Relaxed point defects in BaGe7P10 (P1)

Each is one defect in a periodic cell, named by the atoms that it adds and removes. Nearby atoms may have rearranged, and its site needn't be the most stable one. Unless it was free, the lattice is the bulk crystal's, which may come from another functional.

One interstitial P atom (Ba3Ge21P31, charge -2, atomic moments summing to 0.5 μB), loosely relaxed in r2SCAN:
55
Lattice="-2.8965 -5.1909 -7.7873 -7.642 -2.8428 7.791 -8.5772 8.0494 0.0036" pbc="T T T"
Ge -6.075 -2.643 -6.455
P -8.315 -2.477 -5.876
P -4.848 -4.171 -5.058
Ge -8.302 1.885 -4.937
Ge -11.474 0.029 -4.796
Ge -5.033 0.121 -4.31
P -10.516 2.233 -4.323
Ge -8.3 -1.556 -3.75
P -13.441 0.461 -3.398
P -7.168 0.46 -3.398
Ge -11.38 -3.23 -2.968
Ge -5.05 -3.241 -2.923
P -10.446 -1.104 -2.904
P -4.027 -1.166 -2.639
P -7.177 -2.733 -2.056
Ge -10.439 2.878 -2.079
P -9.305 4.952 -2.089
Ge -8.181 -4.856 -1.966
P -12.676 3.286 -1.399
P -6.241 3.312 -1.353
P -10.431 -4.692 -1.349
P -3.102 1.501 -0.694
P -9.644 1.371 -0.588
P -15.766 1.628 -0.625
P -1.99 -1.226 -0.38
Ba -12.675 -0.019 0.03
Ba -6.533 0.129 -0.033
P -9.143 5.183 0.092
Ba -18.585 0.325 0.211
Ge -10.389 -3.588 0.747
P -15.825 -1.485 0.651
P -9.61 -1.463 0.664
Ge -12.675 4.292 0.747
Ge -6.472 4.544 0.686
P -3.681 -1.473 0.823
P -12.682 -3.363 1.237
P -6.344 -3.339 1.339
Ge -9.314 2.803 1.276
Ge -15.891 2.606 1.439
P -11.643 2.651 1.991
P -9.516 -5.261 2.162
P -14.67 1.026 2.709
P -8.402 0.991 2.727
Ge -9.55 -0.983 2.899
Ge -3.213 -0.938 3.047
P -11.76 -0.564 3.515
Ge -6.298 -2.665 3.581
P -5.422 -0.474 3.594
Ge -11.698 3.652 4.09
Ge -9.493 -4.323 4.319
P -8.417 -2.294 4.533
Ge -14.775 1.891 4.849
P -13.811 3.998 5.131
P -10.61 2.39 5.73
Ge -11.659 0.268 5.756

One interstitial Ba atom (Ba4Ge21P30, charge +2), loosely relaxed in r2SCAN:
55
Lattice="-2.8965 -5.1909 -7.7873 -7.642 -2.8428 7.791 -8.5772 8.0494 0.0036" pbc="T T T"
Ge -6.176 -2.492 -6.299
P -8.411 -2.528 -5.692
P -4.853 -4.12 -5.135
Ge -8.233 1.882 -4.832
Ge -11.432 0.212 -4.339
Ge -5.091 0.199 -4.348
P -10.462 2.347 -4.302
Ge -8.343 -1.477 -3.621
P -13.567 0.567 -3.433
P -7.151 0.513 -3.254
Ge -11.473 -3.196 -3.008
Ge -5.103 -3.247 -2.968
P -3.984 -1.19 -2.869
P -10.471 -1.114 -2.686
P -9.464 5.395 -2.154
Ge -8.265 -4.933 -2.101
P -7.23 -2.807 -2.06
Ge -10.411 3.209 -2.079
P -10.548 -4.733 -1.485
P -12.677 3.289 -1.484
P -6.45 3.403 -1.498
Ba -1.89 0.484 -0.962
P -15.706 1.63 -0.786
P -9.58 1.557 -0.732
P -4.291 1.903 -0.422
Ba -12.688 0.069 -0.1
Ba -6.623 -0.187 0.066
Ba -17.992 -0.251 0.187
P -9.73 -1.436 0.406
Ge -10.459 -3.597 0.584
Ge -12.686 4.355 0.616
P -3.397 -1.555 0.671
Ge -6.259 4.372 0.683
P -15.511 -1.76 0.829
P -6.341 -3.372 1.195
P -12.728 -3.29 1.194
P -8.548 4.763 1.199
Ge -15.905 2.578 1.281
Ge -9.56 2.637 1.273
P -9.598 -5.414 1.77
P -11.781 2.687 1.957
Ge -9.663 -0.88 2.617
P -8.401 1.097 2.642
P -14.733 1.093 2.705
Ge -3.247 -0.895 2.834
Ge -6.244 -2.639 3.385
P -11.828 -0.495 3.389
P -5.453 -0.446 3.437
Ge -9.577 -4.448 3.854
P -8.479 -2.382 3.986
Ge -11.743 3.716 4.04
Ge -14.994 2.094 4.794
P -13.851 4.093 5.021
Ge -11.887 0.466 5.559
P -10.689 2.452 5.691

One interstitial Ge atom (Ba3Ge22P30, charge +4), loosely relaxed in r2SCAN:
55
Lattice="-2.8965 -5.1909 -7.7873 -7.642 -2.8428 7.791 -8.5772 8.0494 0.0036" pbc="T T T"
Ge -6.072 -2.581 -6.505
P -8.298 -2.423 -5.838
P -4.918 -4.076 -5.064
Ge -8.421 2.021 -4.898
Ge -11.525 0.203 -4.32
Ge -5.024 0.229 -4.337
P -10.656 2.366 -4.279
Ge -8.21 -1.378 -3.801
P -13.64 0.519 -3.379
P -7.169 0.655 -3.425
Ge -5.17 -3.089 -2.984
Ge -11.415 -3.273 -2.916
P -10.336 -1.173 -2.834
P -3.966 -1.125 -2.747
Ge -8.177 -4.651 -2.143
P -7.225 -2.538 -2.082
Ge -10.608 3.037 -2.049
P -9.558 5.196 -1.999
P -10.416 -4.781 -1.395
P -6.325 3.31 -1.405
P -13.132 3.427 -1.254
P -15.119 2.284 -0.84
P -3.176 1.527 -0.72
P -9.276 1.667 -0.722
Ge -10.587 -0.273 -0.613
Ba -0.297 -0.05 -0.035
Ba -6.163 0.07 0.001
Ba -13.562 -0.277 0.167
Ge -10.427 -3.624 0.649
P -3.23 -1.429 0.597
P -9.165 -1.666 0.69
P -16.423 -1.355 0.696
Ge -6.36 4.443 0.662
Ge -12.668 4.524 0.815
P -12.693 -3.306 1.225
P -8.632 4.643 1.262
P -6.287 -3.119 1.44
Ge -9.616 2.536 1.431
Ge -15.796 2.818 1.403
P -9.521 -5.401 1.854
P -11.891 2.617 1.95
P -8.296 1.059 2.712
Ge -3.231 -0.902 2.822
P -14.813 1.168 2.814
Ge -9.564 -0.916 2.878
P -11.781 -0.453 3.417
P -5.411 -0.442 3.528
Ge -6.29 -2.598 3.68
Ge -9.536 -4.462 4.026
Ge -11.775 3.616 4.075
P -8.503 -2.389 4.407
Ge -15.007 1.994 4.963
P -13.832 4.022 5.197
Ge -11.7 0.291 5.697
P -10.646 2.397 5.727

One interstitial Ge atom (Ba3Ge22P30, charge +2), loosely relaxed in r2SCAN:
55
Lattice="-2.8965 -5.1909 -7.7873 -7.642 -2.8428 7.791 -8.5772 8.0494 0.0036" pbc="T T T"
Ge -6.181 -2.587 -6.45
P -8.403 -2.463 -5.79
P -5.013 -4.116 -5.049
Ge -8.312 1.96 -4.921
P -10.537 2.375 -4.371
Ge -11.406 0.2 -4.348
Ge -5.052 0.152 -4.334
Ge -8.32 -1.526 -3.668
P -13.547 0.538 -3.449
P -7.191 0.503 -3.419
Ge -11.43 -3.245 -2.966
Ge -5.119 -3.22 -2.923
P -4.008 -1.183 -2.74
P -10.431 -1.148 -2.711
Ge -8.303 -4.925 -2.062
Ge -10.424 3.139 -2.1
P -9.454 5.298 -2.067
P -7.245 -2.813 -2.024
P -12.692 3.295 -1.457
P -10.555 -4.788 -1.402
P -6.369 3.332 -1.432
P -9.549 1.518 -0.737
P -3.489 1.535 -0.686
P -15.566 1.676 -0.732
Ge -16.969 -0.228 -0.63
Ba -12.51 -0.015 -0.056
Ba -6.509 0.025 -0.024
Ba -0.838 0.029 -0.042
P -9.596 -1.513 0.585
P -3.528 -1.469 0.611
Ge -12.691 4.39 0.642
Ge -6.302 4.45 0.642
Ge -10.428 -3.636 0.656
P -15.558 -1.625 0.681
P -12.704 -3.367 1.224
P -8.575 4.792 1.185
P -6.378 -3.401 1.266
Ge -9.519 2.611 1.265
Ge -15.963 2.544 1.402
P -9.652 -5.468 1.903
P -11.75 2.682 1.92
P -8.38 1.06 2.677
Ge -9.621 -0.938 2.793
Ge -3.301 -0.946 2.822
P -14.692 1.096 2.756
P -11.818 -0.518 3.448
Ge -6.376 -2.642 3.474
P -5.475 -0.495 3.497
Ge -9.581 -4.437 4.001
Ge -11.633 3.655 4.007
P -8.529 -2.374 4.354
Ge -14.977 1.999 4.898
P -13.765 4.014 4.954
Ge -11.775 0.332 5.67
P -10.655 2.403 5.708

P in place of one Ba atom (Ba2Ge21P31, charge +1), loosely relaxed in r2SCAN:
54
Lattice="-2.8965 -5.1909 -7.7873 -7.642 -2.8428 7.791 -8.5772 8.0494 0.0036" pbc="T T T"
Ge -6.076 -2.563 -6.401
P -8.335 -2.428 -5.772
P -4.907 -4.11 -5.04
Ge -8.321 1.944 -5.011
Ge -5.049 0.235 -4.321
Ge -11.546 0.271 -4.268
P -10.523 2.367 -4.298
Ge -8.2 -1.476 -3.655
P -7.183 0.588 -3.404
P -13.641 0.596 -3.279
Ge -5.068 -3.198 -2.904
Ge -11.592 -3.178 -2.788
P -10.402 -1.108 -2.697
P -4.038 -1.11 -2.699
Ge -10.565 3.131 -2.06
Ge -8.265 -4.89 -2.034
P -7.196 -2.768 -2.008
P -9.438 5.215 -2.005
P -10.528 -4.687 -1.383
P -12.799 3.283 -1.357
P -6.364 3.343 -1.392
P -15.994 1.515 -0.709
P -9.381 1.551 -0.669
P -10.803 -0.2 -0.609
P -3.215 1.544 -0.624
Ba -6.15 0.027 0.018
P -9.377 -1.468 0.617
P -3.21 -1.475 0.632
P -16.057 -1.409 0.563
Ge -10.504 -3.572 0.683
Ge -12.63 4.447 0.704
Ge -6.294 4.501 0.681
P -6.34 -3.341 1.246
P -12.776 -3.244 1.226
Ge -15.919 2.581 1.308
P -8.577 4.648 1.316
Ge -9.666 2.563 1.476
P -9.589 -5.286 1.975
P -11.907 2.65 2.053
P -14.722 1.084 2.709
P -8.359 1.147 2.825
Ge -3.239 -0.926 2.851
Ge -9.656 -0.817 2.905
Ge -6.322 -2.667 3.476
P -5.446 -0.489 3.497
P -11.857 -0.409 3.505
Ge -9.58 -4.385 4.125
Ge -11.774 3.709 4.156
P -8.488 -2.322 4.333
Ge -14.966 1.981 4.836
P -13.911 4.049 5.108
Ge -11.72 0.32 5.783
P -10.778 2.502 5.902
Ba -7.671 -2.801 7.78

P in place of one Ba atom (Ba2Ge21P31, charge +3), loosely relaxed in r2SCAN:
54
Lattice="-2.8965 -5.1909 -7.7873 -7.642 -2.8428 7.791 -8.5772 8.0494 0.0036" pbc="T T T"
Ge -6.091 -2.571 -6.44
P -8.346 -2.41 -5.79
P -4.938 -4.11 -5.057
Ge -8.305 1.96 -4.991
Ge -5.048 0.213 -4.363
P -10.588 2.297 -4.372
Ge -11.571 0.185 -4.345
Ge -8.258 -1.413 -3.704
P -13.657 0.577 -3.368
P -7.171 0.61 -3.406
Ge -5.19 -3.129 -2.975
Ge -11.508 -3.313 -2.849
P -3.973 -1.163 -2.784
P -10.444 -1.17 -2.736
Ge -8.124 -4.793 -2.094
Ge -10.686 2.929 -2.119
P -7.243 -2.634 -2.037
P -9.596 5.091 -2.034
P -10.418 -4.833 -1.393
P -6.357 3.301 -1.379
P -13.107 3.377 -1.262
P -14.983 2.04 -0.863
P -9.492 1.449 -0.696
P -10.872 -0.32 -0.632
P -3.215 1.51 -0.647
Ba -0.251 -0.127 -0.053
Ba -6.216 0.078 0.014
Ge -10.494 -3.658 0.635
P -9.392 -1.558 0.569
P -3.271 -1.458 0.555
P -16.152 -1.365 0.585
Ge -6.317 4.497 0.66
Ge -12.693 4.487 0.826
P -12.761 -3.282 1.181
P -8.621 4.578 1.247
P -6.349 -3.202 1.377
Ge -9.711 2.495 1.447
Ge -15.747 2.679 1.35
P -9.502 -5.426 1.8
P -11.948 2.632 2.079
P -8.36 1.062 2.74
Ge -3.261 -0.933 2.783
P -14.693 1.096 2.77
Ge -9.661 -0.899 2.857
P -5.438 -0.483 3.52
P -11.847 -0.44 3.466
Ge -6.338 -2.644 3.615
Ge -9.554 -4.529 3.988
Ge -11.794 3.658 4.205
P -8.556 -2.425 4.326
Ge -15.03 1.927 4.908
P -13.936 4.011 5.196
Ge -11.719 0.278 5.748
P -10.698 2.414 5.889

P in place of one Ba atom (Ba2Ge21P31, charge -1), loosely relaxed in r2SCAN:
54
Lattice="-2.8965 -5.1909 -7.7873 -7.642 -2.8428 7.791 -8.5772 8.0494 0.0036" pbc="T T T"
Ge -6.052 -2.597 -6.474
P -8.301 -2.468 -5.883
P -4.906 -4.14 -5.075
Ge -8.318 1.939 -4.993
Ge -11.454 0.227 -4.255
Ge -5.045 0.216 -4.341
P -10.509 2.359 -4.263
Ge -8.286 -1.547 -3.769
P -7.195 0.499 -3.45
P -13.587 0.594 -3.312
Ge -5.052 -3.241 -2.929
Ge -11.501 -3.138 -2.869
P -10.339 -1.12 -2.716
P -4.046 -1.144 -2.725
P -7.2 -2.786 -2.104
Ge -8.28 -4.898 -2.05
Ge -10.515 3.087 -2.013
P -9.43 5.226 -2.019
P -10.538 -4.678 -1.404
P -12.775 3.258 -1.367
P -6.355 3.341 -1.413
P -16.002 1.514 -0.714
P -3.196 1.513 -0.697
P -9.518 1.489 -0.51
Ba -10.541 -8.001 0
Ba -6.249 0.025 -0.036
P -11.04 0.124 0.239
P -3.272 -1.453 0.599
P -16.011 -1.407 0.579
Ge -10.491 -3.528 0.651
P -9.519 -1.362 0.653
Ge -12.648 4.451 0.688
Ge -6.301 4.513 0.654
P -12.77 -3.273 1.206
P -6.36 -3.344 1.241
Ge -15.94 2.576 1.306
P -8.569 4.779 1.288
Ge -9.607 2.674 1.478
P -9.605 -5.264 1.963
P -11.866 2.696 2.052
P -14.716 1.087 2.695
Ge -3.23 -0.956 2.831
P -8.375 1.137 2.787
Ge -9.619 -0.849 2.928
Ge -6.343 -2.681 3.485
P -5.442 -0.513 3.483
P -11.842 -0.433 3.499
Ge -9.572 -4.39 4.123
Ge -11.746 3.728 4.14
P -8.469 -2.365 4.437
Ge -14.955 1.983 4.826
P -13.888 4.045 5.091
Ge -11.704 0.306 5.748
P -10.72 2.464 5.822

P in place of one Ba atom (Ba2Ge21P31, charge -3), loosely relaxed in r2SCAN:
54
Lattice="-2.8965 -5.1909 -7.7873 -7.642 -2.8428 7.791 -8.5772 8.0494 0.0036" pbc="T T T"
Ge -6.038 -2.606 -6.521
P -8.285 -2.48 -5.874
P -4.896 -4.141 -5.161
Ge -8.34 1.941 -4.955
Ge -11.406 0.152 -4.253
P -10.531 2.33 -4.183
Ge -8.245 -1.561 -3.742
P -13.614 0.482 -3.468
P -7.152 0.498 -3.483
Ge -4.881 -3.323 -2.922
Ge -11.459 -3.177 -2.841
P -4.08 -1.096 -2.828
P -10.313 -1.153 -2.656
P -7.081 -2.792 -2.154
Ge -8.189 -4.87 -2.053
Ge -10.482 3.004 -1.88
P -9.544 5.24 -1.917
P -10.437 -4.697 -1.382
P -6.317 3.339 -1.421
P -12.765 2.92 -1.087
P -3.223 1.508 -0.76
P -15.973 1.525 -0.699
P -9.323 1.465 -0.62
Ba -6.326 0 -0.118
Ba -10.532 -7.983 0.033
P -3.287 -1.367 0.491
P -16.035 -1.406 0.612
P -9.495 -1.444 0.641
P -12.718 1.376 0.622
Ge -12.642 4.527 0.636
Ge -6.264 4.483 0.65
Ge -10.348 -3.56 0.696
P -12.67 -3.323 1.14
P -6.334 -3.304 1.262
Ge -15.834 2.574 1.334
P -8.524 4.656 1.294
Ge -9.427 2.493 1.382
P -11.717 2.77 1.878
P -9.504 -5.333 2.018
Ge -3.219 -0.949 2.737
P -8.286 1.038 2.841
P -14.68 1.081 2.799
Ge -9.592 -0.919 2.852
Ge -12.66 -2.58 3.356
P -11.808 -0.364 3.393
Ge -6.331 -2.66 3.498
P -5.404 -0.511 3.484
Ge -11.812 3.595 4.127
Ge -9.573 -4.377 4.151
P -8.458 -2.342 4.435
Ge -15.074 1.972 4.914
P -13.924 4.017 5.105
Ge -11.701 0.319 5.682
P -10.699 2.443 5.814

P in place of one Ba atom (Ba2Ge21P31, charge +2, atomic moments summing to 0.5 μB), loosely relaxed in r2SCAN:
54
Lattice="-2.8965 -5.1909 -7.7873 -7.642 -2.8428 7.791 -8.5772 8.0494 0.0036" pbc="T T T"
Ge -6.086 -2.56 -6.409
P -8.343 -2.393 -5.775
P -4.921 -4.109 -5.047
Ge -8.309 1.963 -4.98
Ge -5.05 0.236 -4.326
Ge -11.533 0.255 -4.27
P -10.531 2.36 -4.301
Ge -8.2 -1.458 -3.654
P -7.173 0.602 -3.382
P -13.638 0.58 -3.309
Ge -5.077 -3.198 -2.917
Ge -11.564 -3.209 -2.807
P -10.395 -1.121 -2.69
P -4.031 -1.121 -2.718
Ge -8.253 -4.857 -2.058
Ge -10.588 3.094 -2.064
P -7.19 -2.751 -2.008
P -9.474 5.195 -2.017
P -10.516 -4.724 -1.371
P -6.358 3.354 -1.368
P -12.835 3.29 -1.348
P -9.398 1.531 -0.679
P -15.721 1.623 -0.717
P -10.822 -0.218 -0.609
P -3.225 1.538 -0.627
Ba -0.196 -0.038 -0.002
Ba -6.177 0.061 0.023
P -9.38 -1.479 0.602
P -3.254 -1.472 0.622
P -16.034 -1.352 0.58
Ge -10.516 -3.568 0.676
Ge -12.635 4.438 0.718
Ge -6.291 4.543 0.682
P -12.787 -3.244 1.22
P -6.336 -3.315 1.268
P -8.578 4.65 1.314
Ge -15.905 2.611 1.378
Ge -9.665 2.557 1.466
P -9.609 -5.316 1.937
P -11.907 2.634 2.05
Ge -3.24 -0.93 2.842
P -14.706 1.103 2.753
P -8.347 1.13 2.801
Ge -9.663 -0.823 2.888
Ge -6.321 -2.657 3.5
P -5.441 -0.482 3.496
P -11.859 -0.411 3.496
Ge -9.586 -4.412 4.095
Ge -11.765 3.684 4.157
P -8.505 -2.345 4.315
Ge -14.968 1.99 4.88
P -13.9 4.064 5.129
Ge -11.721 0.312 5.774
P -10.75 2.475 5.9

P in place of one Ba atom (Ba2Ge21P31, charge -2, atomic moments summing to 0.5 μB), loosely relaxed in r2SCAN:
54
Lattice="-2.8965 -5.1909 -7.7873 -7.642 -2.8428 7.791 -8.5772 8.0494 0.0036" pbc="T T T"
Ge -6.035 -2.607 -6.495
P -8.285 -2.475 -5.865
P -4.886 -4.134 -5.126
Ge -8.304 1.932 -4.971
Ge -11.41 0.154 -4.272
P -10.504 2.326 -4.204
Ge -8.256 -1.553 -3.732
P -13.604 0.486 -3.466
P -7.158 0.502 -3.458
Ge -4.92 -3.301 -2.915
Ge -11.461 -3.175 -2.867
P -4.055 -1.116 -2.804
P -10.335 -1.14 -2.66
P -7.107 -2.782 -2.133
Ge -8.191 -4.871 -2.042
P -9.498 5.225 -1.977
Ge -10.501 3.031 -1.914
P -10.451 -4.684 -1.384
P -6.333 3.337 -1.409
P -12.787 2.963 -1.165
P -15.913 1.539 -0.695
P -3.228 1.496 -0.722
P -9.488 1.413 -0.608
Ba -6.361 0.001 -0.074
Ba -10.536 -7.981 0.013
P -3.295 -1.374 0.497
P -16.026 -1.394 0.598
P -12.552 1.292 0.65
Ge -12.647 4.527 0.621
Ge -10.375 -3.555 0.694
P -9.467 -1.472 0.652
Ge -6.249 4.493 0.656
P -12.684 -3.319 1.166
P -6.332 -3.316 1.263
Ge -15.879 2.594 1.331
P -8.519 4.689 1.27
Ge -9.446 2.537 1.37
P -11.711 2.799 1.894
P -9.542 -5.344 1.997
Ge -3.218 -0.94 2.746
Ge -9.6 -0.92 2.841
P -14.685 1.1 2.751
P -8.321 1.056 2.802
Ge -12.662 -2.605 3.386
P -11.808 -0.402 3.427
Ge -6.322 -2.665 3.496
P -5.397 -0.516 3.501
Ge -9.566 -4.38 4.124
Ge -11.782 3.594 4.155
P -8.457 -2.345 4.426
Ge -15.014 1.98 4.889
P -13.894 4.029 5.107
Ge -11.703 0.287 5.707
P -10.691 2.412 5.832

Ba in place of one P atom (Ba4Ge21P29, charge +1), relaxed in r2SCAN:
54
Lattice="-2.8965 -5.1909 -7.7873 -7.642 -2.8428 7.791 -8.5772 8.0494 0.0036" pbc="T T T"
Ge -6.065 -2.606 -6.47
P -4.876 -4.112 -5.052
Ge -8.406 1.975 -5.028
Ge -4.965 0.177 -4.354
Ge -11.446 0.23 -4.319
P -10.54 2.387 -4.188
Ge -8.303 -1.603 -3.824
P -7.163 0.453 -3.671
P -13.549 0.466 -3.324
Ge -11.523 -3.317 -2.876
Ge -5.087 -3.17 -2.934
P -10.438 -1.26 -2.856
P -4.013 -1.119 -2.687
P -7.223 -2.7 -2.082
P -9.427 5.432 -2.054
Ge -8.219 -4.858 -2.012
Ge -10.468 3.347 -1.891
P -6.435 3.336 -1.406
P -12.745 3.38 -1.399
P -10.471 -4.744 -1.346
Ba -8.898 0.855 -1.241
P -3.147 1.523 -0.704
P -15.984 1.538 -0.649
Ba -10.533 -7.997 0.007
Ba -13.057 -0.055 0.066
Ba -5.785 -0.189 0.209
P -16.067 -1.384 0.54
Ge -10.428 -3.567 0.666
P -3.049 -1.571 0.735
P -9.686 -1.408 0.685
Ge -12.638 4.423 0.719
Ge -6.325 4.503 0.654
P -12.694 -3.325 1.223
Ge -9.523 2.624 1.232
P -6.333 -3.323 1.276
P -8.579 4.795 1.254
Ge -15.963 2.628 1.357
P -5.433 2.683 1.853
P -9.606 -5.263 2.026
P -11.761 2.652 1.958
P -14.786 1.11 2.73
P -8.366 1.141 2.758
Ge -3.172 -0.946 2.932
Ge -9.598 -0.808 2.877
Ge -6.323 -2.634 3.511
P -11.832 -0.468 3.491
P -5.37 -0.492 3.539
Ge -9.534 -4.241 4.102
Ge -11.765 3.634 4.059
P -8.459 -2.197 4.397
Ge -14.982 2.038 4.853
P -13.854 4.053 5.088
Ge -11.79 0.245 5.752
P -10.758 2.384 5.764

Ba in place of one P atom (Ba4Ge21P29, charge +3), relaxed in r2SCAN:
54
Lattice="-2.8965 -5.1909 -7.7873 -7.642 -2.8428 7.791 -8.5772 8.0494 0.0036" pbc="T T T"
Ge -6.057 -2.642 -6.468
P -4.854 -4.169 -5.074
Ge -8.347 1.996 -4.932
Ge -4.948 0.16 -4.355
Ge -11.434 0.261 -4.236
P -10.417 2.365 -3.854
Ge -8.25 -1.601 -3.824
P -7.134 0.448 -3.607
P -13.572 0.499 -3.309
Ge -5.06 -3.217 -2.96
P -10.382 -1.258 -2.849
P -3.996 -1.166 -2.702
P -7.18 -2.72 -2.083
Ge -8.214 -4.854 -2.048
P -9.374 5.46 -2.025
Ge -10.498 3.444 -1.676
P -10.498 -4.757 -1.513
P -6.391 3.339 -1.383
P -12.779 3.338 -1.327
Ba -8.798 0.793 -1.052
P -3.068 1.536 -0.727
P -15.981 1.552 -0.674
Ba -13.092 -0.114 0.055
Ba -5.627 -0.212 0.159
Ge -10.506 -3.643 0.586
P -9.753 -1.499 0.615
P -16.148 -1.336 0.634
P -2.98 -1.689 0.745
Ge -6.266 4.496 0.682
Ge -12.773 4.431 0.759
P -12.737 -3.359 1.221
P -6.444 -3.284 1.282
Ge -15.991 2.627 1.341
Ge -9.721 2.951 1.267
P -8.515 4.967 1.258
P -5.424 2.661 1.868
P -9.64 -5.326 1.97
P -11.889 2.652 1.99
P -8.424 1.183 2.465
P -14.776 1.144 2.738
Ge -9.625 -0.851 2.788
Ge -3.193 -0.963 2.907
Ge -6.346 -2.637 3.517
P -11.826 -0.481 3.478
P -5.399 -0.496 3.516
Ge -9.552 -4.293 4.061
Ge -11.771 3.659 4.104
P -8.491 -2.227 4.363
Ge -8.605 1.914 4.724
Ge -14.935 2.031 4.873
P -13.857 4.072 5.112
Ge -11.753 0.231 5.736
P -10.692 2.354 5.701
Ba -7.663 -2.73 7.685

Ba in place of one P atom (Ba4Ge21P29, charge +5), loosely relaxed in r2SCAN:
54
Lattice="-2.8965 -5.1909 -7.7873 -7.642 -2.8428 7.791 -8.5772 8.0494 0.0036" pbc="T T T"
Ge -6.096 -2.597 -6.479
P -8.314 -2.484 -5.803
P -4.989 -4.102 -5.012
Ge -8.341 1.809 -4.949
Ge -11.473 0.113 -4.325
Ge -5.032 0.233 -4.254
P -10.522 2.241 -4.227
Ge -8.26 -1.548 -3.678
P -13.591 0.481 -3.391
P -7.189 0.497 -3.368
Ge -11.481 -3.179 -2.878
Ge -5.066 -3.196 -2.847
P -10.364 -1.131 -2.691
P -4.035 -1.061 -2.542
Ge -8.23 -4.875 -2.065
P -9.44 5.063 -2.148
P -7.198 -2.772 -1.991
Ge -10.552 2.948 -1.993
P -12.773 3.257 -1.355
P -6.352 3.271 -1.392
P -10.496 -4.671 -1.337
P -3.108 1.529 -0.716
P -9.347 1.406 -0.582
P -16.096 1.454 -0.635
Ba -8.845 7.505 -0.338
Ba -12.987 -0.145 -0.012
Ba -6.249 0.067 0.047
P -9.638 -0.877 0.358
Ge -10.391 -3.054 0.483
P -16.089 -1.431 0.603
P -3.272 -1.444 0.605
Ge -6.278 4.432 0.661
Ge -12.558 4.454 0.669
P -6.3 -3.343 1.235
Ge -15.307 2.478 1.162
P -8.568 4.657 1.22
P -12.589 -3.354 1.334
Ge -9.564 2.566 1.416
Ba -9.859 -5.944 1.832
P -11.832 2.642 1.964
Ge -9.649 -0.72 2.746
P -14.744 0.967 2.787
P -8.293 1.16 2.783
Ge -3.223 -0.968 2.85
Ge -6.293 -2.675 3.49
P -5.407 -0.501 3.487
P -11.847 -0.427 3.487
Ge -11.77 3.625 4.084
P -8.421 -2.102 4.318
Ge -9.566 -4.139 4.379
Ge -14.896 1.956 4.879
P -13.874 4.027 5.1
Ge -11.71 0.286 5.741
P -10.718 2.415 5.774

Ba in place of one P atom (Ba4Ge21P29, charge -1), loosely relaxed in r2SCAN:
54
Lattice="-2.8965 -5.1909 -7.7873 -7.642 -2.8428 7.791 -8.5772 8.0494 0.0036" pbc="T T T"
Ge -6.039 -2.485 -6.322
P -8.29 -2.444 -5.762
Ge -8.303 1.922 -4.985
P -5.017 -4.025 -4.807
Ge -11.425 0.2 -4.393
P -10.532 2.349 -4.33
Ge -4.945 0.211 -4.206
Ge -8.242 -1.476 -3.647
P -13.525 0.514 -3.37
P -7.154 0.563 -3.421
Ge -11.416 -3.092 -2.973
Ge -5.09 -3.032 -2.715
P -10.371 -1.036 -2.742
P -3.931 -1.045 -2.542
P -9.373 5.045 -2.458
Ge -10.475 3.078 -2.069
Ge -8.234 -4.872 -1.964
P -7.254 -2.706 -1.923
P -10.458 -4.456 -1.414
P -6.205 3.257 -1.358
P -12.697 3.388 -1.336
P -9.606 1.462 -0.722
Ba -8.978 7.25 -0.623
P -3.068 1.526 -0.494
P -16.028 1.571 -0.533
Ba -6.305 0.032 -0.005
Ba -12.838 0.064 -0.019
P -9.7 -1.03 0.547
P -16.146 -1.372 0.565
Ge -10.019 -3.271 0.687
P -3.267 -1.36 0.729
Ge -12.561 4.505 0.73
Ge -6.231 4.466 0.665
Ba -10.276 -6.201 1.206
P -6.246 -3.346 1.249
P -8.537 4.619 1.191
Ge -9.563 2.53 1.299
P -12.504 -3.299 1.354
Ge -15.937 2.657 1.594
P -11.775 2.709 2.005
P -14.57 0.949 2.665
P -8.302 1.148 2.714
Ge -9.525 -0.836 2.819
Ge -3.23 -0.888 2.96
Ge -6.272 -2.688 3.471
P -11.684 -0.454 3.61
P -5.416 -0.497 3.588
Ge -9.542 -4.494 3.665
Ge -11.721 3.653 4.129
P -8.448 -2.435 4.207
Ge -14.789 1.823 4.789
P -13.848 3.962 5.067
P -10.614 2.461 5.789
Ge -11.553 0.275 5.853

Ba in place of one P atom (Ba4Ge21P29, charge +2, atomic moments summing to 0.6 μB), relaxed in r2SCAN:
54
Lattice="-2.8965 -5.1909 -7.7873 -7.642 -2.8428 7.791 -8.5772 8.0494 0.0036" pbc="T T T"
Ge -6.063 -2.621 -6.472
P -4.867 -4.136 -5.065
Ge -8.382 1.989 -4.989
Ge -4.96 0.167 -4.352
Ge -11.44 0.246 -4.276
P -10.483 2.378 -4.034
Ge -8.276 -1.599 -3.824
P -7.154 0.456 -3.643
P -13.559 0.482 -3.313
Ge -11.502 -3.299 -2.972
Ge -5.069 -3.193 -2.947
P -10.406 -1.253 -2.85
P -4.004 -1.141 -2.692
P -7.198 -2.711 -2.085
Ge -8.213 -4.858 -2.028
P -9.402 5.445 -2.041
Ge -10.481 3.392 -1.795
P -10.483 -4.757 -1.43
P -6.408 3.34 -1.398
P -12.759 3.356 -1.365
Ba -8.84 0.827 -1.138
P -15.978 1.544 -0.66
P -3.108 1.531 -0.716
Ba -13.079 -0.092 0.063
Ba -5.687 -0.203 0.184
Ge -10.474 -3.61 0.626
P -16.106 -1.36 0.578
P -3.015 -1.626 0.74
P -9.719 -1.461 0.661
Ge -12.704 4.429 0.737
Ge -6.3 4.501 0.667
P -12.721 -3.338 1.223
P -6.386 -3.305 1.28
Ge -9.636 2.793 1.257
P -8.553 4.883 1.26
Ge -15.977 2.627 1.35
P -5.43 2.675 1.86
P -9.624 -5.298 1.996
P -11.836 2.656 1.982
P -8.393 1.158 2.612
P -14.781 1.127 2.734
Ge -9.611 -0.83 2.84
Ge -3.178 -0.954 2.921
Ge -6.331 -2.635 3.516
P -11.833 -0.476 3.482
P -5.38 -0.495 3.529
Ge -9.546 -4.272 4.08
Ge -11.774 3.65 4.088
P -8.476 -2.219 4.378
Ge -14.96 2.035 4.862
P -13.86 4.063 5.107
Ge -11.767 0.239 5.74
P -10.718 2.368 5.728
Ba -7.651 -2.766 7.736
